Relaxed structures from a DFT study of Sn on Ga's site at the threading mixed (a+c) dislocation in GaN (P63mc)

They can include metastable forms and reference structures, such as a clean host or a free molecule. Learned potentials proposed many of the starting structures, and made any amorphous part.

The defect in the dipole's cell (Ga335N336Sn, net moment 1 μB), relaxed in r2SCAN:
672
Lattice="19.2073 -19.3712 2.4399 18.9034 19.3712 -3.2153 0 0 10.3674" pbc="T T T"
N 21.729 9.213 -1.765
N 17.008 11.971 -1.813
N 23.361 11.994 -1.781
N 20.206 11.976 -1.729
N 15.644 14.816 -1.718
N 18.808 14.759 -1.615
N 21.965 14.76 -1.613
Ga 28.05 7.451 -1.518
Ga 13.724 10.104 -1.495
Ga 15.317 7.266 -1.353
Ga 26.463 10.163 -1.373
N 20.66 17.538 -1.403
N 17.491 17.57 -1.4
Ga 24.922 7.427 -1.207
Ga 16.926 10.098 -1.234
Ga 23.317 10.158 -1.171
Ga 15.405 12.926 -1.245
Ga 24.959 12.917 -1.176
Ga 26.621 4.723 -1.147
Ga 18.563 7.34 -1.125
Ga 21.768 7.387 -1.082
Ga 20.139 10.127 -1.126
Ga 18.619 12.892 -1.086
Ga 21.805 12.906 -1.067
Ga 23.506 4.655 -0.953
Ga 20.335 4.611 -0.917
Ga 17.25 15.691 -0.946
Ga 20.415 15.673 -0.905
Ga 28.585 2.099 -0.832
Ga 22.283 1.873 -0.657
Ga 25.429 1.94 -0.731
Ga 19.114 18.455 -0.683
Ga 35.353 0.98 -0.612
Ga 32.203 1.254 -0.624
Ga 19.13 1.824 -0.635
Ga 30.289 -0.496 -0.538
Ga 27.261 -0.734 -0.41
N 32.573 4.779 -0.384
N 7.091 4.648 -0.269
Ga 12.851 0.539 -0.124
Ga 34.172 3.778 -0.119
N 10.364 4.579 -0.096
Ga 29.116 -3.341 -0.036
Ga 9.889 0.844 0.04
N 8.872 7.404 -0.048
Ga 3.584 0.924 0.067
Ga 6.744 0.916 0.052
N 10.54 10.215 0.13
N 29.557 4.803 0.249
N 12.13 7.318 0.25
Ga 16.781 -3.8 0.305
Ga 5.455 3.701 0.274
Ga 8.663 3.669 0.344
N 13.736 4.399 0.427
N 27.987 7.474 0.421
N 31.883 -4.607 0.479
Ga 7.218 6.477 0.463
N 13.759 10.129 0.481
Ga 11.935 3.574 0.573
N 15.347 7.262 0.62
N 26.417 10.186 0.571
N 12.205 -4.773 0.722
Ga 31.191 4.083 0.702
Ga 10.434 6.415 0.661
N 24.898 7.422 0.738
N 16.941 10.106 0.732
N 15.417 12.945 0.73
Ga 15.399 -6.59 0.825
N 26.594 4.696 0.794
N 18.577 7.324 0.838
N 20.133 10.131 0.831
N 23.292 10.168 0.779
N 24.912 12.949 0.773
N 10.651 -7.438 0.88
Ga 31.403 -6.385 0.891
N 17.13 4.497 0.932
Ga 29.613 6.607 0.871
N 21.767 7.376 0.872
Ga 12.092 9.195 0.909
N 18.607 12.912 0.875
N 21.774 12.929 0.887
N 33.517 -1.686 1.049
N 20.36 4.58 1.042
N 23.517 4.63 0.997
Ga 13.683 6.282 1.046
N 17.22 15.727 1.018
N 28.641 2.017 1.118
Ga 28.028 9.275 1.055
N 20.373 15.708 1.051
N 7.565 -7.387 1.238
Ga 13.846 -4.062 1.181
N 25.468 1.895 1.226
Ga 15.31 9.141 1.236
Ga 13.772 11.968 1.174
Ga 12.283 -6.585 1.33
N 9.237 -4.666 1.269
N 35.373 1.023 1.346
N 32.246 1.321 1.315
N 16.003 1.641 1.348
N 19.156 1.78 1.323
N 22.314 1.839 1.299
Ga 26.509 6.537 1.301
Ga 24.892 9.25 1.341
N 19.073 18.496 1.271
Ga 33.273 -3.589 1.352
N 30.289 -0.517 1.382
Ga 28.197 3.844 1.382
Ga 16.968 6.386 1.421
Ga 18.535 9.188 1.431
Ga 16.981 11.96 1.405
Ga 10.702 -9.24 1.494
N 6.183 -4.607 1.506
N 27.308 -0.799 1.533
Ga 23.378 6.483 1.513
Ga 21.735 9.223 1.466
Ga 20.19 11.97 1.498
Ga 23.362 11.991 1.454
Ga 15.592 14.776 1.497
N 11.206 -1.984 1.564
N 21.054 -0.961 1.633
N 24.2 -0.912 1.578
Ga 15.591 3.513 1.582
Ga 20.201 6.446 1.553
Ga 18.773 14.739 1.613
Ga 21.942 14.746 1.62
N 8.071 -1.847 1.692
N 14.758 -1.364 1.698
N 17.887 -1.055 1.709
Ga 18.807 3.65 1.739
Ga 25.131 3.748 1.658
Ga 9.177 -6.504 1.78
N 29.265 -3.455 1.831
N 4.917 -1.829 1.776
Ga 35.168 -0.86 1.776
N 12.831 0.572 1.805
Ga 21.994 3.701 1.754
N 34.148 3.858 1.815
Ga 17.468 17.538 1.825
Ga 20.633 17.516 1.825
Ga 10.84 -3.822 1.85
N 22.983 -3.707 1.901
N 26.143 -3.66 1.896
Ga 32.106 -0.613 1.87
Ga 27.128 1.068 1.941
N 19.848 -3.749 1.996
N 3.61 0.947 2.022
N 6.769 0.944 2.006
N 9.904 0.887 1.991
Ga 23.95 0.96 2.006
Ga 30.355 1.46 1.987
N 23.08 -14.721 2.131
N 24.808 -6.461 2.134
Ga 7.785 -3.706 2.142
Ga 17.659 0.832 2.094
Ga 20.791 0.913 2.056
Ga 33.854 2.003 2.127
N 19.91 -14.721 2.197
N 23.271 -9.227 2.25
N 21.615 -6.49 2.165
N 16.759 -3.883 2.241
Ga 28.988 -1.635 2.234
Ga 14.652 0.578 2.247
N 5.481 3.725 2.232
N 21.636 -11.981 2.269
N 24.836 -11.964 2.255
N 20.094 -9.251 2.349
N 26.494 -9.192 2.317
N 28.066 -6.395 2.288
Ga 4.662 -3.688 2.272
Ga 22.686 -1.835 2.342
Ga 25.84 -1.776 2.299
N 8.694 3.705 2.307
N 16.788 -14.662 2.385
N 18.479 -11.973 2.429
N 18.47 -6.542 2.358
Ga 19.535 -1.883 2.418
Ga 12.88 -1.4 2.405
Ga 9.715 -1 2.391
N 7.242 6.495 2.423
Ga 19.625 -18.448 2.544
Ga 16.382 -2.037 2.523
Ga 3.372 -0.919 2.509
Ga 6.538 -0.926 2.464
N 11.967 3.602 2.53
N 31.072 3.762 2.515
N 16.94 -9.26 2.611
Ga 24.615 -4.582 2.611
Ga 27.877 -4.463 2.644
N 10.47 6.436 2.627
Ga 21.487 -15.681 2.734
N 15.341 -11.94 2.747
Ga 21.462 -4.625 2.66
Ga 11.568 1.703 2.722
Ga 8.394 1.823 2.737
Ga 2.06 1.85 2.748
Ga 5.226 1.856 2.725
Ga 18.346 -15.675 2.845
Ga 23.233 -7.371 2.82
N 15.341 -6.562 2.763
Ga 18.374 -4.687 2.841
N 29.551 6.542 2.809
Ga 20.069 -12.919 2.942
Ga 23.231 -12.903 2.856
Ga 21.7 -10.154 2.931
Ga 24.88 -10.118 2.907
Ga 20.085 -7.414 2.935
Ga 26.445 -7.311 2.871
N 31.417 -6.384 2.856
Ga 32.679 4.681 2.862
N 12.125 9.201 2.882
Ga 28.091 -10.104 3.047
N 13.792 -9.242 3.005
N 13.727 -3.777 2.998
Ga 7.109 4.621 2.953
N 13.741 6.298 3.023
N 27.979 9.245 2.995
Ga 18.555 -10.167 3.111
Ga 10.367 4.536 3.116
N 13.747 12.051 3.139
Ga 16.944 -12.89 3.175
N 12.211 -11.895 3.191
Ga 16.968 -7.444 3.225
Ga 29.682 -7.27 3.184
N 26.454 6.492 3.245
Ga 8.857 7.388 3.168
N 15.327 9.161 3.205
N 12.22 -6.527 3.269
Ga 15.314 -4.724 3.321
N 33.276 -3.545 3.315
N 28.101 3.747 3.321
N 24.863 9.234 3.287
Ga 10.493 10.2 3.342
Ga 15.418 -10.147 3.441
N 10.645 -9.206 3.435
N 16.989 6.375 3.386
N 18.544 9.19 3.391
N 21.726 9.214 3.419
N 16.985 11.986 3.372
N 23.357 11.994 3.403
N 15.539 3.521 3.524
Ga 29.703 4.746 3.493
N 20.189 6.425 3.51
N 23.345 6.452 3.463
Ga 12.086 7.299 3.459
N 20.196 11.981 3.455
N 15.538 14.829 3.461
Ga 13.837 -12.805 3.588
Ga 31.747 -4.636 3.608
N 25.069 3.691 3.604
N 18.772 14.763 3.573
N 21.953 14.761 3.573
Ga 13.844 -7.448 3.664
N 9.116 -6.461 3.724
N 35.141 -0.82 3.729
N 18.768 3.62 3.697
N 21.946 3.659 3.707
Ga 13.766 4.417 3.66
Ga 28.049 7.45 3.665
Ga 13.698 10.145 3.696
N 10.742 -3.737 3.785
N 32.097 -0.598 3.808
Ga 15.309 7.28 3.831
Ga 26.463 10.163 3.811
N 20.653 17.537 3.781
N 17.476 17.57 3.784
Ga 12.273 -10.109 3.863
N 27.076 0.995 3.899
N 30.294 1.344 3.927
Ga 12.355 -4.728 3.969
N 17.613 0.79 4.043
N 20.74 0.863 4.009
N 23.893 0.905 3.961
Ga 26.623 4.719 4.037
Ga 24.921 7.426 3.976
Ga 16.917 10.108 3.951
Ga 23.316 10.158 4.013
Ga 15.376 12.934 3.952
Ga 24.957 12.916 4.008
Ga 10.718 -7.417 4.125
N 7.717 -3.655 4.087
N 33.849 2.08 4.077
Ga 17.087 4.55 4.145
Ga 18.56 7.344 4.059
Ga 21.767 7.387 4.102
Ga 20.135 10.129 4.058
Ga 18.607 12.894 4.101
Ga 21.8 12.906 4.118
N 4.608 -3.648 4.222
N 28.96 -1.748 4.2
N 14.615 0.55 4.179
Ga 23.509 4.651 4.23
Ga 17.206 15.698 4.245
N 22.639 -1.888 4.295
N 25.802 -1.837 4.254
Ga 33.5 -1.725 4.263
N 12.825 -1.324 4.34
Ga 20.336 4.612 4.266
Ga 20.398 15.674 4.28
N 19.486 -1.939 4.372
N 6.48 -0.878 4.419
N 9.656 -0.946 4.351
Ga 28.594 2.089 4.355
N 19.648 -18.419 4.5
Ga 7.591 -7.386 4.479
Ga 9.267 -4.691 4.514
N 16.38 -2.116 4.473
N 3.321 -0.877 4.463
Ga 19.133 1.824 4.548
Ga 22.29 1.87 4.526
Ga 25.444 1.924 4.451
Ga 19.107 18.454 4.502
N 21.416 -4.667 4.61
N 24.6 -4.623 4.568
N 27.879 -4.549 4.625
Ga 30.311 -0.523 4.637
Ga 35.352 0.973 4.569
Ga 32.206 1.246 4.555
Ga 15.983 1.715 4.571
N 21.505 -15.658 4.687
Ga 6.176 -4.622 4.743
N 11.505 1.789 4.68
N 2.013 1.891 4.702
N 5.182 1.897 4.679
N 8.355 1.872 4.693
N 18.352 -15.645 4.794
N 23.241 -12.888 4.81
N 23.211 -7.389 4.775
N 26.445 -7.337 4.837
N 18.298 -4.746 4.785
Ga 11.154 -2.072 4.799
Ga 24.193 -0.881 4.808
Ga 27.328 -0.794 4.758
N 32.575 4.781 4.799
N 20.062 -12.903 4.891
N 21.685 -10.152 4.881
N 24.886 -10.118 4.865
N 20.038 -7.434 4.882
Ga 8.04 -1.88 4.919
Ga 14.731 -1.283 4.937
Ga 17.871 -0.994 4.931
Ga 21.038 -0.923 4.86
N 7.091 4.648 4.915
N 28.118 -10.104 5.015
Ga 4.889 -1.85 5.005
N 16.915 -12.867 5.117
N 18.519 -10.167 5.056
Ga 22.98 -3.674 5.127
Ga 26.173 -3.625 5.107
Ga 12.852 0.539 5.059
Ga 34.173 3.777 5.064
N 10.365 4.58 5.088
N 8.871 7.404 5.136
N 16.899 -7.476 5.167
N 29.724 -7.282 5.156
Ga 19.843 -3.71 5.229
Ga 9.89 0.844 5.224
Ga 6.745 0.917 5.236
Ga 18.107 -17.507 5.257
N 15.196 -4.816 5.257
Ga 29.409 -3.503 5.258
Ga 3.584 0.924 5.251
N 10.536 10.214 5.317
Ga 19.961 -14.756 5.432
Ga 23.115 -14.747 5.361
N 15.362 -10.164 5.382
Ga 21.616 -6.462 5.397
Ga 24.791 -6.427 5.361
N 31.359 -4.402 5.439
N 29.557 4.806 5.431
N 12.13 7.323 5.434
N 13.77 -12.847 5.528
Ga 21.666 -11.99 5.502
Ga 24.845 -11.971 5.481
Ga 23.276 -9.214 5.479
Ga 26.477 -9.182 5.537
Ga 28.019 -6.364 5.5
Ga 16.784 -3.8 5.488
Ga 5.455 3.701 5.458
Ga 8.663 3.669 5.528
Ga 16.863 -14.713 5.626
Ga 20.12 -9.241 5.586
N 13.768 -7.483 5.604
Ga 18.492 -6.512 5.598
N 13.735 4.402 5.611
Ga 7.218 6.476 5.647
N 27.987 7.475 5.605
Ga 18.531 -11.991 5.668
N 13.745 10.161 5.662
N 12.21 -10.139 5.802
Ga 11.935 3.575 5.756
Ga 10.435 6.416 5.844
N 15.342 7.272 5.802
N 26.416 10.186 5.755
Ga 16.988 -9.27 5.853
N 12.206 -4.773 5.906
Ga 31.192 4.089 5.883
N 24.897 7.423 5.921
N 16.936 10.115 5.915
N 15.406 12.962 5.918
Ga 15.407 -11.976 5.988
Ga 15.399 -6.59 6.008
Ga 31.29 -6.31 6.014
N 26.593 4.699 5.977
N 18.575 7.327 6.021
N 20.131 10.134 6.014
N 23.291 10.169 5.962
N 24.911 12.949 5.957
N 10.651 -7.438 6.064
N 17.128 4.5 6.114
Ga 29.613 6.61 6.055
N 21.765 7.377 6.055
Ga 12.094 9.201 6.093
N 18.601 12.915 6.059
N 21.772 12.93 6.07
Ga 13.85 -9.272 6.248
N 33.496 -1.659 6.219
N 20.359 4.582 6.225
N 23.515 4.632 6.18
Ga 13.683 6.285 6.229
Ga 28.028 9.276 6.238
N 17.191 15.729 6.199
N 20.363 15.708 6.233
N 28.64 2.023 6.304
Ga 13.739 12.026 6.35
Ga 12.28 -11.935 6.434
N 7.564 -7.387 6.422
Ga 13.847 -4.062 6.364
N 25.464 1.899 6.406
Ga 15.302 9.156 6.414
Ga 12.283 -6.585 6.514
N 9.236 -4.666 6.453
Ga 33.185 -3.537 6.51
N 35.369 1.025 6.528
N 32.243 1.329 6.497
N 16.003 1.642 6.531
N 19.156 1.782 6.506
N 22.313 1.841 6.482
Ga 26.508 6.539 6.485
Ga 24.891 9.251 6.525
N 19.07 18.496 6.454
N 30.284 -0.513 6.565
Ga 28.196 3.85 6.564
Ga 16.965 6.391 6.603
Ga 18.531 9.192 6.614
Ga 21.733 9.224 6.649
Ga 16.971 11.969 6.59
Ga 23.361 11.992 6.638
Ga 10.701 -9.241 6.677
N 6.179 -4.607 6.69
N 11.206 -1.984 6.748
N 27.293 -0.791 6.699
Ga 20.199 6.448 6.737
Ga 23.377 6.485 6.696
Ga 20.186 11.973 6.682
Ga 15.532 14.79 6.689
N 21.053 -0.96 6.816
N 24.198 -0.91 6.761
Ga 15.591 3.514 6.766
Ga 25.128 3.751 6.839
Ga 18.755 14.743 6.794
Ga 21.937 14.747 6.802
N 8.07 -1.847 6.875
N 14.758 -1.363 6.882
N 17.887 -1.054 6.892
Ga 18.806 3.651 6.922
Ga 21.992 3.703 6.937
Ga 9.176 -6.504 6.964
Ga 10.839 -3.822 7.034
N 4.914 -1.829 6.96
Ga 35.159 -0.854 6.961
N 12.831 0.571 6.989
N 34.148 3.86 6.998
Ga 17.462 17.538 7.008
Ga 20.63 17.516 7.008
N 22.982 -3.706 7.081
N 26.137 -3.658 7.063
N 29.209 -3.435 7.132
Ga 32.097 -0.59 7.064
Ga 27.118 1.077 7.112
N 18.061 -17.459 7.211
N 19.848 -3.748 7.179
N 3.609 0.946 7.206
N 6.768 0.944 7.19
N 9.903 0.886 7.175
Ga 20.79 0.914 7.238
Ga 23.946 0.962 7.188
Ga 30.355 1.48 7.171
N 23.08 -14.721 7.315
N 21.615 -6.49 7.349
N 24.808 -6.461 7.32
Ga 7.782 -3.706 7.326
Ga 17.659 0.832 7.277
Ga 33.853 2.006 7.31
N 19.909 -14.722 7.381
N 24.836 -11.965 7.439
N 23.271 -9.228 7.433
N 16.76 -3.882 7.424
Ga 28.943 -1.581 7.409
Ga 14.652 0.579 7.431
N 5.481 3.725 7.415
N 21.636 -11.981 7.453
N 20.094 -9.251 7.533
N 26.492 -9.195 7.499
N 18.47 -6.541 7.541
N 28.056 -6.399 7.468
Ga 4.656 -3.689 7.456
Ga 22.682 -1.835 7.523
Ga 25.83 -1.775 7.477
N 8.694 3.704 7.49
N 16.789 -14.662 7.569
N 18.479 -11.973 7.613
Ga 19.534 -1.883 7.601
Ga 12.88 -1.4 7.588
Ga 9.715 -1 7.575
Ga 6.536 -0.926 7.648
N 7.243 6.496 7.607
Ga 19.626 -18.449 7.728
Ga 16.382 -2.036 7.707
Ga 3.368 -0.919 7.693
N 11.967 3.6 7.714
N 31.069 3.763 7.695
N 16.94 -9.26 7.795
Ga 21.46 -4.624 7.842
Ga 24.604 -4.582 7.788
Ga 27.793 -4.488 7.837
N 10.47 6.434 7.81
Ga 21.487 -15.681 7.917
N 15.342 -11.939 7.93
N 15.341 -6.561 7.947
Ga 11.568 1.702 7.906
Ga 2.059 1.85 7.932
Ga 8.393 1.823 7.92
Ga 5.225 1.856 7.908
Ga 18.346 -15.677 8.028
Ga 23.231 -12.904 8.04
Ga 23.232 -7.372 8.005
N 31.381 -6.318 7.99
Ga 18.374 -4.687 8.025
Ga 32.678 4.68 8.046
N 29.552 6.543 7.992
Ga 20.069 -12.92 8.126
Ga 21.699 -10.154 8.114
Ga 24.879 -10.12 8.091
Ga 20.084 -7.414 8.119
Ga 26.441 -7.319 8.06
Ga 7.109 4.622 8.136
N 12.13 9.192 8.066
Ga 28.089 -10.105 8.234
N 13.793 -9.241 8.188
N 13.727 -3.776 8.181
N 13.742 6.292 8.207
N 27.979 9.245 8.179
Ga 18.555 -10.167 8.295
Ga 10.366 4.534 8.3
N 13.806 11.971 8.318
Ga 16.944 -12.89 8.359
N 12.212 -11.895 8.375
Ga 16.968 -7.444 8.409
Ga 29.687 -7.269 8.359
N 26.454 6.494 8.428
Ga 8.859 7.39 8.352
N 15.348 9.134 8.384
N 12.22 -6.526 8.453
Ga 15.314 -4.724 8.504
N 33.233 -3.497 8.47
N 28.099 3.755 8.502
N 24.865 9.234 8.471
Ga 10.503 10.209 8.524
Ga 15.418 -10.147 8.625
N 10.645 -9.206 8.618
N 16.996 6.366 8.568
N 23.345 6.454 8.646
Ga 12.085 7.293 8.642
N 18.551 9.183 8.574
N 15.54 3.519 8.708
Ga 29.704 4.748 8.677
N 20.191 6.423 8.693
Ga 13.838 -12.804 8.772
Ga 13.844 -7.447 8.848
N 25.064 3.7 8.785
Ga 13.765 4.413 8.843
N 9.115 -6.461 8.907
Sn 31.312 -4.315 8.879
N 35.139 -0.808 8.914
N 18.769 3.618 8.881
N 21.944 3.66 8.89
Ga 12.273 -10.108 9.046
N 10.742 -3.737 8.969
N 32.082 -0.593 9.004
N 23.883 0.911 9.144
N 27.052 1.025 9.073
N 30.289 1.361 9.111
Ga 12.356 -4.727 9.152
N 17.61 0.79 9.226
N 20.736 0.864 9.192
Ga 10.718 -7.417 9.309
N 7.716 -3.655 9.271
N 33.847 2.082 9.26
Ga 17.089 4.546 9.329
N 4.604 -3.648 9.406
N 25.772 -1.826 9.435
N 28.868 -1.628 9.358
N 14.613 0.55 9.363
N 22.623 -1.888 9.477
Ga 33.503 -1.703 9.459
N 12.824 -1.324 9.524
N 9.655 -0.947 9.534
N 19.479 -1.939 9.555
N 3.319 -0.877 9.646
N 6.478 -0.878 9.603
N 19.646 -18.42 9.684
Ga 7.59 -7.386 9.663
Ga 9.266 -4.691 9.698
N 24.556 -4.627 9.745
N 16.377 -2.117 9.656
N 21.4 -4.671 9.792
N 27.738 -4.557 9.788
Ga 15.981 1.715 9.754
N 21.505 -15.659 9.871
Ga 6.174 -4.622 9.927
N 11.505 1.788 9.864
N 2.013 1.891 9.885
N 5.182 1.896 9.863
N 8.355 1.872 9.876
N 18.351 -15.645 9.977
N 23.241 -12.888 9.994
N 24.887 -10.118 10.049
N 23.209 -7.392 9.959
N 26.451 -7.338 10.025
N 18.292 -4.747 9.968
Ga 11.153 -2.072 9.982
Ga 21.028 -0.921 10.045
Ga 24.169 -0.874 9.992
N 20.062 -12.904 10.075
N 21.684 -10.154 10.065
N 20.037 -7.436 10.066
Ga 8.039 -1.88 10.102
Ga 14.729 -1.284 10.12
Ga 17.867 -0.994 10.115
N 18.519 -10.167 10.24
N 28.123 -10.099 10.201
Ga 4.887 -1.85 10.188
N 16.915 -12.867 10.3
N 29.761 -7.254 10.343
Ga 22.953 -3.673 10.314
Ga 26.09 -3.616 10.311
Ga 18.106 -17.507 10.44
N 16.898 -7.476 10.351
N 15.194 -4.817 10.441
Ga 19.833 -3.71 10.414
Ga 23.115 -14.748 10.544
Ga 24.79 -6.429 10.544
Ga 19.961 -14.757 10.615
N 15.362 -10.165 10.566
Ga 21.614 -6.464 10.581
N 13.77 -12.847 10.711
Ga 21.666 -11.991 10.686
Ga 24.845 -11.971 10.665
Ga 23.276 -9.215 10.663
Ga 26.479 -9.181 10.722
Ga 28.027 -6.354 10.691
Ga 16.863 -14.713 10.81
Ga 20.12 -9.242 10.77
N 13.768 -7.483 10.788
Ga 18.491 -6.513 10.782
Ga 18.53 -11.991 10.852
N 12.21 -10.138 10.985
Ga 16.987 -9.271 11.036
Ga 15.407 -11.977 11.172
Ga 13.85 -9.272 11.432
Ga 12.28 -11.934 11.618
N 18.062 -17.456 12.394
